Relaxed structures from a DFT study of Ru(cyclo[CCHCHCHCH])(C2H5)(CO)2 adsorbed on Ru(10-11)

They can include metastable forms and reference structures, such as a clean host or a free molecule. Learned potentials proposed many of the starting structures, and made any amorphous part.

A slab (C9H9O2Ru97), relaxed in rev-vdW-DF2 with the first 48 atoms held:
117
Lattice="12.7002 0 0 -2.2867 12.4927 0 0 0 25" pbc="T T F"
Ru -0.196 1.928 6
Ru 6.154 1.928 6
Ru 1.54 4.01 6
Ru 7.89 4.01 6
Ru 3.275 6.092 6
Ru 9.625 6.092 6
Ru -1.339 8.174 6
Ru 5.011 8.174 6
Ru 0.396 10.256 6
Ru 6.746 10.256 6
Ru 2.132 12.338 6
Ru 8.482 12.338 6
Ru 2.401 1.528 6.343
Ru 8.751 1.528 6.343
Ru 4.136 3.61 6.343
Ru 10.486 3.61 6.343
Ru -0.478 5.692 6.343
Ru 5.872 5.692 6.343
Ru 1.257 7.774 6.343
Ru 7.607 7.774 6.343
Ru 2.993 9.856 6.343
Ru 9.343 9.856 6.343
Ru -1.622 11.938 6.343
Ru 4.728 11.938 6.343
Ru 4.419 1.61 8.058
Ru 10.769 1.61 8.058
Ru -0.196 3.692 8.058
Ru 6.154 3.692 8.058
Ru 1.54 5.774 8.058
Ru 7.89 5.774 8.058
Ru 3.275 7.856 8.058
Ru 9.625 7.856 8.058
Ru -1.339 9.939 8.058
Ru 5.011 9.939 8.058
Ru 0.396 12.021 8.058
Ru 6.746 12.021 8.058
Ru 0.665 1.21 8.401
Ru 7.015 1.21 8.401
Ru 2.401 3.292 8.401
Ru 8.751 3.292 8.401
Ru 4.136 5.374 8.401
Ru 10.486 5.374 8.401
Ru -0.478 7.456 8.401
Ru 5.872 7.456 8.401
Ru 1.257 9.539 8.401
Ru 7.607 9.539 8.401
Ru 2.993 11.621 8.401
Ru 9.343 11.621 8.401
Ru 2.668 1.301 10.126
Ru 6.143 5.472 10.13
Ru 7.884 7.544 10.146
Ru -1.354 11.716 10.148
Ru 9.022 1.294 10.16
Ru 4.416 3.392 10.157
Ru 10.786 3.381 10.163
Ru -0.198 5.454 10.151
Ru 1.527 7.544 10.15
Ru 3.264 9.621 10.155
Ru 9.627 9.629 10.154
Ru 4.999 11.701 10.161
Ru 8.772 5.075 10.429
Ru 7.584 11.289 10.447
Ru 5.264 0.908 10.48
Ru 11.61 0.901 10.49
Ru 0.674 2.974 10.459
Ru 6.991 2.96 10.475
Ru 2.425 5.058 10.501
Ru 4.139 7.128 10.502
Ru 10.484 7.153 10.476
Ru -0.485 9.235 10.479
Ru 5.858 9.231 10.482
Ru 1.258 11.316 10.488
Ru 0.964 0.963 12.142
Ru 2.659 3.041 12.14
Ru 10.796 5.149 12.136
Ru -0.178 7.202 12.139
Ru 6.192 7.238 12.14
Ru 1.541 9.265 12.133
Ru 7.916 9.286 12.133
Ru 9.645 11.365 12.137
Ru 7.32 0.902 12.211
Ru 9.029 3.094 12.153
Ru 4.406 5.138 12.238
Ru 3.281 11.339 12.18
Ru 0.642 4.739 12.43
Ru 7.044 4.804 12.433
Ru 2.368 6.829 12.421
Ru 8.756 6.833 12.416
Ru 4.126 8.853 12.424
Ru 10.486 8.905 12.43
Ru 5.91 10.949 12.444
Ru -0.506 10.979 12.415
Ru 3.496 0.587 12.483
Ru 9.941 0.569 12.463
Ru 5.291 2.615 12.483
Ru 11.617 2.682 12.527
C 9.979 2.165 13.759
C 5.91 4.328 14.064
C 6.397 1.419 14.208
C 7.032 0.083 14.264
C 4.91 1.246 14.288
Ru 7.453 3.091 14.328
C 3.667 11.572 14.3
C 2.382 12.279 14.277
O 4.904 4.861 14.542
H 1.529 11.835 14.796
H 5.689 12.433 14.803
O 9.477 2.27 14.903
H 3.773 10.643 14.867
H 4.332 1.881 14.966
H 8.237 6.031 15.448
H 9.607 4.894 15.568
C 8.66 5.202 16.037
C 7.676 4.046 16.173
H 6.706 4.373 16.572
H 8.087 3.23 16.791
H 8.91 5.602 17.036

A slab (C9H9O2Ru97), relaxed in rev-vdW-DF2 with the first 48 atoms held:
117
Lattice="12.7002 0 0 -2.2867 12.4927 0 0 0 25" pbc="T T F"
Ru -0.196 1.928 6
Ru 6.154 1.928 6
Ru 1.54 4.01 6
Ru 7.89 4.01 6
Ru 3.275 6.092 6
Ru 9.625 6.092 6
Ru -1.339 8.174 6
Ru 5.011 8.174 6
Ru 0.396 10.256 6
Ru 6.746 10.256 6
Ru 2.132 12.338 6
Ru 8.482 12.338 6
Ru 2.401 1.528 6.343
Ru 8.751 1.528 6.343
Ru 4.136 3.61 6.343
Ru 10.486 3.61 6.343
Ru -0.478 5.692 6.343
Ru 5.872 5.692 6.343
Ru 1.257 7.774 6.343
Ru 7.607 7.774 6.343
Ru 2.993 9.856 6.343
Ru 9.343 9.856 6.343
Ru -1.622 11.938 6.343
Ru 4.728 11.938 6.343
Ru 4.419 1.61 8.058
Ru 10.769 1.61 8.058
Ru -0.196 3.692 8.058
Ru 6.154 3.692 8.058
Ru 1.54 5.774 8.058
Ru 7.89 5.774 8.058
Ru 3.275 7.856 8.058
Ru 9.625 7.856 8.058
Ru -1.339 9.939 8.058
Ru 5.011 9.939 8.058
Ru 0.396 12.021 8.058
Ru 6.746 12.021 8.058
Ru 0.665 1.21 8.401
Ru 7.015 1.21 8.401
Ru 2.401 3.292 8.401
Ru 8.751 3.292 8.401
Ru 4.136 5.374 8.401
Ru 10.486 5.374 8.401
Ru -0.478 7.456 8.401
Ru 5.872 7.456 8.401
Ru 1.257 9.539 8.401
Ru 7.607 9.539 8.401
Ru 2.993 11.621 8.401
Ru 9.343 11.621 8.401
Ru 2.672 1.301 10.148
Ru 9.036 1.292 10.145
Ru 4.403 3.382 10.139
Ru 1.527 7.544 10.102
Ru 7.879 7.55 10.149
Ru 9.617 9.626 10.15
Ru -1.347 11.705 10.145
Ru 10.765 3.382 10.159
Ru -0.194 5.462 10.161
Ru 6.152 5.456 10.175
Ru 3.258 9.622 10.164
Ru 5.008 11.704 10.17
Ru 4.16 7.117 10.446
Ru 5.276 0.906 10.484
Ru 11.631 0.901 10.479
Ru 0.666 3 10.504
Ru 6.993 2.976 10.479
Ru 2.404 5.066 10.502
Ru 8.736 5.064 10.479
Ru 10.476 7.131 10.475
Ru -0.491 9.22 10.466
Ru 5.856 9.225 10.5
Ru 1.254 11.31 10.471
Ru 7.61 11.31 10.46
Ru 0.958 0.953 12.14
Ru 7.349 0.96 12.127
Ru 2.693 2.998 12.144
Ru 9.072 3.021 12.134
Ru 10.793 5.114 12.144
Ru -0.209 7.214 12.127
Ru 1.51 9.301 12.124
Ru 7.918 9.3 12.139
Ru 9.648 11.362 12.138
Ru 4.473 5.133 12.19
Ru 6.173 7.238 12.155
Ru 3.3 11.375 12.177
Ru 3.508 0.549 12.41
Ru 9.899 0.577 12.423
Ru 11.617 2.647 12.433
Ru 2.362 6.884 12.449
Ru 8.774 6.853 12.407
Ru 10.482 8.904 12.429
Ru -0.482 10.992 12.424
Ru 5.32 2.589 12.482
Ru 0.679 4.717 12.5
Ru 7.117 4.735 12.516
Ru 5.896 11.019 12.48
Ru 4.138 8.862 12.561
C 4.33 10.423 13.859
C 2.202 6.019 14.199
C 4.957 5.292 14.328
C 4.449 3.917 14.388
C 6.427 5.206 14.535
Ru 3.904 6.962 14.478
C 5.561 3.014 14.597
C 6.775 3.823 14.65
H 3.42 3.664 14.654
O 1.468 5.156 14.674
H 7.019 6.024 14.948
H 7.722 3.443 15.031
O 4.295 10.71 15.023
H 5.471 2.05 15.103
H 2.965 8.738 16
C 3.398 7.758 16.28
H 4.439 7.94 16.64
H 1.524 6.87 16.921
C 2.552 7.004 17.286
H 2.963 6.008 17.504
H 2.497 7.555 18.24

A slab (C9H9O2Ru97), relaxed in rev-vdW-DF2 with the first 48 atoms held:
117
Lattice="12.7002 0 0 -2.2867 12.4927 0 0 0 25" pbc="T T F"
Ru -0.196 1.928 6
Ru 6.154 1.928 6
Ru 1.54 4.01 6
Ru 7.89 4.01 6
Ru 3.275 6.092 6
Ru 9.625 6.092 6
Ru -1.339 8.174 6
Ru 5.011 8.174 6
Ru 0.396 10.256 6
Ru 6.746 10.256 6
Ru 2.132 12.338 6
Ru 8.482 12.338 6
Ru 2.401 1.528 6.343
Ru 8.751 1.528 6.343
Ru 4.136 3.61 6.343
Ru 10.486 3.61 6.343
Ru -0.478 5.692 6.343
Ru 5.872 5.692 6.343
Ru 1.257 7.774 6.343
Ru 7.607 7.774 6.343
Ru 2.993 9.856 6.343
Ru 9.343 9.856 6.343
Ru -1.622 11.938 6.343
Ru 4.728 11.938 6.343
Ru 4.419 1.61 8.058
Ru 10.769 1.61 8.058
Ru -0.196 3.692 8.058
Ru 6.154 3.692 8.058
Ru 1.54 5.774 8.058
Ru 7.89 5.774 8.058
Ru 3.275 7.856 8.058
Ru 9.625 7.856 8.058
Ru -1.339 9.939 8.058
Ru 5.011 9.939 8.058
Ru 0.396 12.021 8.058
Ru 6.746 12.021 8.058
Ru 0.665 1.21 8.401
Ru 7.015 1.21 8.401
Ru 2.401 3.292 8.401
Ru 8.751 3.292 8.401
Ru 4.136 5.374 8.401
Ru 10.486 5.374 8.401
Ru -0.478 7.456 8.401
Ru 5.872 7.456 8.401
Ru 1.257 9.539 8.401
Ru 7.607 9.539 8.401
Ru 2.993 11.621 8.401
Ru 9.343 11.621 8.401
Ru 2.679 1.297 10.131
Ru 9.019 1.306 10.124
Ru 4.407 3.377 10.147
Ru 10.756 3.38 10.146
Ru 7.877 7.557 10.141
Ru -1.338 11.71 10.146
Ru 4.989 11.714 10.104
Ru -0.199 5.453 10.154
Ru 6.147 5.467 10.151
Ru 1.535 7.544 10.162
Ru 3.279 9.63 10.168
Ru 9.611 9.614 10.157
Ru 5.271 0.894 10.47
Ru 11.626 0.896 10.462
Ru 0.652 2.971 10.494
Ru 7.009 2.986 10.474
Ru 2.397 5.062 10.482
Ru 8.743 5.074 10.492
Ru 10.46 7.132 10.481
Ru 4.134 7.162 10.501
Ru -0.498 9.227 10.474
Ru 5.881 9.24 10.496
Ru 1.247 11.3 10.47
Ru 7.626 11.294 10.483
Ru 7.303 0.983 12.125
Ru 2.704 3.039 12.141
Ru 9.053 3.04 12.142
Ru 4.436 5.115 12.138
Ru 10.803 5.086 12.14
Ru -0.158 7.186 12.136
Ru 6.178 7.157 12.134
Ru 1.574 9.278 12.142
Ru 3.269 11.386 12.133
Ru 0.957 0.954 12.205
Ru 7.955 9.32 12.233
Ru 9.65 11.394 12.17
Ru 3.525 0.583 12.417
Ru 5.264 2.658 12.427
Ru 0.669 4.74 12.431
Ru 6.989 4.707 12.422
Ru 2.391 6.815 12.435
Ru -0.427 10.996 12.41
Ru 5.849 11.036 12.431
Ru 9.902 0.591 12.453
Ru 11.641 2.655 12.499
Ru 8.775 6.76 12.518
Ru 4.165 8.88 12.495
Ru 10.605 8.896 12.517
C 11.851 0.692 13.457
C 5.938 10.067 14.164
C 8.64 9.313 14.356
Ru 7.617 11.069 14.357
C 8.202 7.91 14.473
O 11.821 0.263 14.634
C 9.364 7.067 14.614
C 10.541 7.941 14.634
C 10.106 9.303 14.567
O 5.206 9.225 14.669
H 7.199 7.632 14.798
H 9.074 0.178 15.009
H -1.183 7.612 14.99
H 10.656 10.16 14.959
H 9.358 6.083 15.086
C 6.823 12.374 16.16
C 7.462 11.051 16.429
H 5.755 12.418 16.409
H 9.667 0.743 16.549
H 6.824 10.275 16.857
H 8.458 11.086 16.885
